Relaxed crystal structures

BiFeF6 (R-3), relaxed in r2SCAN+U:
{"group": "R-3", "cell": {"a": 5.337, "c": 14.759}, "sites": [["Bi", "3a", 0, 0, 0], ["Fe", "3b", 0, 0, 0.5], ["F", "18f", 0.0325, 0.378, 0.2435]]}

BaFeF4 (Cmc21), relaxed in r2SCAN+U:
{"group": "Cmc2_1", "cell": {"a": 4.293, "b": 14.913, "c": 5.718}, "sites": [["Ba", "4a", 0.5, 0.349, 0.455], ["Fe", "4a", 0, 0.4124, -0.0102], ["F", "4a", 0, 0.302, 0.1936], ["F", "4a", 0, 0.3247, 0.7178], ["F", "4a", 0, 0.4677, 0.3417], ["F", "4a", 0.5, 0.4171, -0.0061]]}

RbFeF4 (P4/mbm), relaxed in r2SCAN+U:
{"group": "P4/mbm", "cell": {"a": 5.363, "c": 6.444}, "sites": [["Rb", "2c", 0, 0.5, 0.5], ["Fe", "2a", 0, 0, 0], ["F", "4g", 0.1868, 0.6868, 0], ["F", "4e", 0, 0, 0.2934]]}

RbFe2F7 (Pmc21), relaxed in r2SCAN+U:
{"group": "Pmc2_1", "cell": {"a": 10.181, "b": 5.31, "c": 5.359}, "sites": [["Rb", "2b", 0.5, 0.7357, 0.01], ["Fe", "4c", 0.1855, 0.2489, 0.0223], ["F", "2a", 0, 0.3255, 0.0377], ["F", "4c", 0.3684, 0.1998, 0.0088], ["F", "4c", 0.214, 0.445, 0.3261], ["F", "4c", 0.1592, 0.0526, 0.7213]]}

CsFe2F7 (Pmc21), relaxed in r2SCAN+U:
{"group": "Pmc2_1", "cell": {"a": 10.44, "b": 5.45, "c": 5.456}, "sites": [["Cs", "2b", 0.5, 0.7428, 0.995], ["Fe", "4c", 0.1841, 0.2495, -0.002], ["F", "2a", 0, 0.2793, 0.0022], ["F", "4c", 0.3642, 0.2305, 0.9946], ["F", "4c", 0.1954, 0.4615, 0.2863], ["F", "4c", 0.175, 0.038, 0.7101]]}

AgFeF5 (C2/m), relaxed in r2SCAN+U:
{"group": "C2/m", "cell": {"a": 7.743, "b": 7.84, "c": 6.631, "beta": 95.27}, "sites": [["Ag", "4e", 0.25, 0.25, 0], ["Fe", "4h", 0, 0.2502, 0.5], ["F", "2c", 0, 0, 0.5], ["F", "2d", 0, 0.5, 0.5], ["F", "4f", 0.25, 0.25, 0.5], ["F", "4i", 0.2192, 0, 0.0549], ["F", "8j", 0.0226, 0.2534, 0.7901]]}

CuFeF5 (C2/m), relaxed in r2SCAN+U:
{"group": "C2/m", "cell": {"a": 7.489, "b": 7.468, "c": 6.502, "beta": 98.2}, "sites": [["Cu", "4g", 0, 0.25, 0], ["Fe", "4f", 0.25, 0.25, 0.5], ["F", "2a", 0, 0, 0], ["F", "2b", 0, 0.5, 0], ["F", "4h", 0, 0.19, 0.5], ["F", "4i", 0.3108, 0, 0.4992], ["F", "8j", 0.2135, 0.2504, 0.2]]}

KFe2F7 (Cmc21), relaxed in r2SCAN+U:
{"group": "Cmc2_1", "cell": {"a": 3.918, "b": 26.279, "c": 5.695}, "sites": [["K", "4a", 0.5, 0.294, 0.03], ["Fe", "4a", 0, 0.451, 0.0024], ["Fe", "4a", 0, 0.3516, 0.5027], ["F", "4a", 0, 0.4919, 0.2871], ["F", "4a", 0, 0.3919, 0.2055], ["F", "4a", 0, 0.4085, 0.7246], ["F", "4a", 0, 0.3062, 0.7557], ["F", "4a", 0, 0.2934, 0.3085], ["F", "4a", 0.5, 0.4509, 0.0034], ["F", "4a", 0.5, 0.3549, 0.492]]}

AgFe2F7 (Cmc21), relaxed in r2SCAN+U:
{"group": "Cmc2_1", "cell": {"a": 3.876, "b": 26.511, "c": 5.468}, "sites": [["Ag", "4a", 0.5, 0.2875, 0.035], ["Fe", "4a", 0, 0.4498, 1.0125], ["Fe", "4a", 0, 0.3486, 0.5132], ["F", "4a", 0, 0.4919, 0.3011], ["F", "4a", 0, 0.391, 0.2201], ["F", "4a", 0, 0.4069, 0.727], ["F", "4a", 0, 0.3028, 0.7806], ["F", "4a", 0, 0.2916, 0.296], ["F", "4a", 0.5, 0.4497, 1.0124], ["F", "4a", 0.5, 0.3489, 0.5084]]}

TlFe2F7 (P21), relaxed in r2SCAN+U:
{"group": "P2_1", "cell": {"a": 3.893, "b": 5.523, "c": 14.566, "beta": 95.88}, "sites": [["Tl", "2a", 0.176, 0, 0.4292], ["Fe", "2a", 0.3953, 0.0085, 0.7271], ["Fe", "2a", 0.4652, 0.5092, 0.9093], ["F", "2a", 0.0348, 0.0086, 0.091], ["F", "2a", 0.1047, 0.5153, 0.2729], ["F", "2a", 0.3545, 0.2004, 0.6169], ["F", "2a", 0.364, 0.7299, 0.65], ["F", "2a", 0.4237, 0.3056, 0.8007], ["F", "2a", 0.4369, 0.7999, 0.8348], ["F", "2a", 0.4937, 0.2177, 0.9835]]}

FeF3 (Pm-3m), relaxed in HSE06:
{"group": "Pm-3m", "cell": {"a": 3.853}, "sites": [["Fe", "1a", 0, 0, 0], ["F", "3d", 0.5, 0, 0]]}
